Relaxed surfaces of Pb4Sn2TaSbO13 (C2)

Miller indices refer to the conventional cell with roughly a = 10.6 Å, b = 10.6 Å, c = 10.6 Å, beta = 90.1°. A slab's termination, or an adsorbate's site, needn't be the most stable one. Unless it was free, the lattice is the bulk crystal's, which may come from another functional.

A (111) slab (52 O, 16 Pb, 4 Sb, 8 Sn and 4 Ta atoms), relaxed in r2SCAN with the first 33 atoms held:
84
Lattice="7.5067 0 0 -0.0224 13.0225 0 0 0 27.1665" pbc="T T F"
O 5.627 0.587 11.394
O 0.345 4.547 11.393
O 7.097 11.14 11.371
O 1.837 1.106 11.656
O 5.648 7.577 11.712
Pb 7.433 2.214 12.339
Pb 3.696 2.281 12.369
Sb 5.624 11.934 12.436
Sn 1.854 5.424 12.453
Pb 5.732 5.413 12.521
Pb 3.73 8.63 12.498
Pb -0.006 8.67 12.535
Pb 1.783 11.949 12.463
O 0.3 6.314 13.482
O 5.623 10.224 13.474
O 7.102 12.746 13.507
O 1.918 3.701 13.579
O 3.341 6.342 13.561
O 4.202 12.703 13.587
O 4.158 8.418 15.033
O 7.144 8.486 15.031
O 1.894 12.48 15.041
O 3.267 1.896 15.141
O 5.567 5.9 15.078
O 0.417 1.98 15.169
Ta 3.742 0.003 15.516
Sn 7.501 0 15.523
Pb 5.752 3.196 15.531
Ta 1.867 3.255 15.522
Sb 3.749 6.536 15.507
Sn 7.489 6.526 15.509
Pb 1.781 9.748 15.482
Sn 5.622 9.765 15.516
O 1.994 8.271 7.53
O 1.909 3.694 8.803
O 5.545 10.175 8.832
O 4.137 12.653 8.814
O 7.115 12.733 8.812
O 3.248 6.112 8.929
O 0.379 6.251 8.899
Pb 1.802 1.036 9.132
Ta 1.861 7.58 9.134
O 5.578 4.735 9.275
Pb 5.757 7.596 9.261
Sn 5.63 0.928 9.417
O 4.196 2.352 9.379
Sn 0.068 4.348 9.424
Ta 3.668 4.332 9.397
Sb 3.793 10.823 9.438
Sn 7.412 10.824 9.418
O 1.899 11.403 9.412
O 7.145 2.326 9.586
O 0.302 8.878 9.674
O 3.31 8.981 9.805
O 3.334 4.437 11.21
O 1.965 7.07 11.258
O 4.176 11.177 11.289
O 5.59 0.632 15.845
O 0.373 4.539 15.792
O 3.26 4.654 15.812
O 1.91 7.17 15.954
O 7.171 11.032 15.988
O 4.153 11.101 15.983
O 3.183 0.182 17.337
O 1.976 2.965 17.402
O 4.156 6.812 17.4
O 0.391 0.275 17.515
O 7.033 6.673 17.462
O 5.644 9.298 17.512
O 1.905 9.587 17.732
O 5.684 3.228 17.768
Sn 1.882 1.295 18.514
Pb 3.869 10.555 18.49
Pb 2.108 7.418 18.603
Pb 7.425 10.426 18.622
Sb 5.641 7.498 18.662
Pb 5.995 1.029 18.758
Pb 3.724 4.041 18.816
Pb 7.345 4.534 18.753
O 3.464 1.947 19.539
O 4.081 8.431 19.462
O 7.122 8.422 19.535
O 0.321 1.958 19.599
O 5.615 5.786 19.576

A (11-1) slab (52 O, 16 Pb, 4 Sb, 8 Sn and 4 Ta atoms), relaxed in r2SCAN with the first 33 atoms held:
84
Lattice="7.5067 0 0 -0.002 13.0084 0 0 0 27.2324" pbc="T T F"
Sb 5.646 3.236 11.699
Pb 1.806 3.267 11.694
Ta 3.742 6.504 11.701
Sn 7.501 6.509 11.706
Sn 1.864 9.756 11.702
Pb 5.742 9.817 11.736
Sb 3.759 13.007 11.677
Sn 7.499 13.005 11.688
O 4.209 1.903 12.093
O 7.12 1.967 12.09
O 1.917 5.873 12.056
O 5.577 12.39 12.133
O 3.296 8.357 12.17
O 0.355 8.464 12.174
O 4.186 6.319 13.647
O 3.265 12.77 13.586
O 5.646 3.641 13.657
O 7.176 6.326 13.739
O 1.929 10.241 13.704
O 0.393 12.708 13.68
Pb 3.706 8.625 14.636
Pb 7.443 8.575 14.69
Pb 0.017 2.236 14.807
Pb 3.753 2.188 14.833
Pb 1.804 5.375 14.779
Sn 5.644 5.412 14.774
Ta 1.877 11.923 14.774
Pb 5.762 11.911 14.832
O 1.847 7.56 15.506
O 5.67 1.095 15.562
O 7.167 4.527 15.817
O 1.954 0.555 15.852
O 0.427 11.163 15.857
O 1.825 5.954 7.626
O 0.283 8.513 7.639
O 3.293 8.516 7.642
O 7.106 1.987 7.665
O 5.641 12.136 7.776
Pb 3.368 4.761 8.532
Ta 1.808 7.704 8.459
Pb 7.459 10.797 8.513
Pb 7.175 4.104 8.551
Pb 5.92 7.525 8.649
Pb 3.72 10.629 8.581
Sn 5.78 0.886 8.719
Pb 1.681 1.143 8.651
O 1.689 3.315 9.458
O 5.682 9.679 9.486
O 7.377 0.225 9.711
O 4.129 0.347 9.757
O 5.665 2.749 9.779
O 3.246 6.644 9.82
O 0.352 6.865 9.763
O 1.942 9.242 9.775
O 3.361 11.125 11.23
O 1.934 0.688 11.271
O 7.104 4.509 11.315
O 5.573 7.069 11.303
O 0.29 11.026 11.266
O 4.208 4.549 11.41
O 5.7 7.095 15.942
O 3.233 11.14 15.942
O 4.165 4.544 15.959
O 5.626 11.491 17.428
O 4.165 8.823 17.501
O 0.371 2.399 17.738
O 3.315 2.463 17.729
Sn 1.857 0.986 17.796
Sb 3.809 4.366 17.836
Sn 7.423 4.375 17.805
Sb 5.601 7.53 17.794
Sn 0.034 10.9 17.788
O 1.916 4.941 17.875
O 7.017 8.895 17.872
Pb 1.874 7.774 18.013
Pb 5.679 0.943 18.074
Ta 3.763 10.872 18.106
O 1.85 10.203 18.291
O 5.568 3.752 18.431
O 4.176 6.256 18.388
O 7.048 6.301 18.365
O 0.343 12.798 18.426
O 3.294 12.766 18.411
O 4.407 10.466 19.68

A (110) slab (52 O, 16 Pb, 4 Sb, 8 Sn and 4 Ta atoms), relaxed in r2SCAN with the first 34 atoms held:
84
Lattice="7.5067 0 0 -0.0122 10.6325 0 0 0 29.9072" pbc="T T F"
O 5.646 0.514 12.641
O 1.917 3.261 12.622
O 5.586 4.739 12.643
Ta 3.742 3.98 12.696
Sn 7.501 3.982 12.703
O 1.942 7.359 12.653
O 5.658 7.968 12.728
Pb 0.005 9.335 12.77
Pb 3.741 9.281 12.763
O 3.296 5.224 14.148
O 4.186 2.707 14.178
O 0.355 5.308 14.214
O 7.176 2.659 14.257
Pb 1.804 1.282 14.558
Sn 5.644 1.316 14.575
Sn 1.864 6.636 14.574
Pb 5.742 6.666 14.637
O 0.31 7.956 14.903
O 7.154 10.623 14.916
O 3.351 8.025 14.95
O 4.169 10.569 14.957
Pb 7.443 3.947 16.332
Pb 3.706 4.019 16.318
O 1.847 2.648 16.413
O 5.577 8.538 16.445
Sn -0.008 9.297 16.437
Sb 3.759 9.305 16.429
O 1.925 10.102 16.433
O 5.637 2.073 16.498
O 1.929 5.877 16.488
O 7.13 0.042 17.902
O 0.393 7.905 17.892
O 3.265 8.01 17.851
O 4.207 10.62 17.868
O 3.833 9.422 7.063
O 5.732 8.536 8.944
Sb 3.789 9.315 8.868
O 5.486 2.135 9.032
Pb 3.931 3.767 8.989
O 1.786 5.872 9.007
O 1.814 9.975 8.955
Pb 0.239 4.08 9.063
O 1.988 2.767 9.245
Sn 0.017 9.266 9.194
O 3.354 7.92 10.19
O 4.184 10.602 10.301
O 7.11 0.132 10.385
O 0.386 7.874 10.537
Ta 1.934 6.564 10.715
Sb 5.628 1.356 10.781
Pb 5.728 6.616 10.825
Pb 1.842 1.332 10.87
O 7.114 2.624 11.211
O 0.438 5.287 11.19
O 4.174 2.599 11.319
O 3.332 5.286 11.258
Pb 1.759 1.176 18.347
Sb 5.656 1.277 18.275
Ta 1.866 6.703 18.325
Pb 5.797 6.838 18.541
O 7.131 2.605 18.719
O 4.302 2.661 18.846
O 3.246 5.284 18.905
O 0.432 5.437 18.912
O 5.637 0.505 20.047
O 1.997 7.428 20.15
Sn 0.001 3.937 20.225
Ta 3.785 3.974 20.182
O 1.935 3.189 20.332
O 5.608 4.696 20.414
O 5.69 7.887 20.572
Pb 3.844 9.196 21.029
Pb 7.415 9.3 21.173
O 4.094 2.55 21.737
Sn 5.639 1.382 21.805
O 7.24 2.494 21.754
O 3.248 5.029 21.816
O 0.58 5.011 21.933
Sn 1.899 6.594 21.962
Pb 5.662 6.365 22.424
O 0.299 7.637 22.586
O 3.489 7.641 22.59
O 5.684 10.227 22.572
Pb 1.88 3.183 22.692
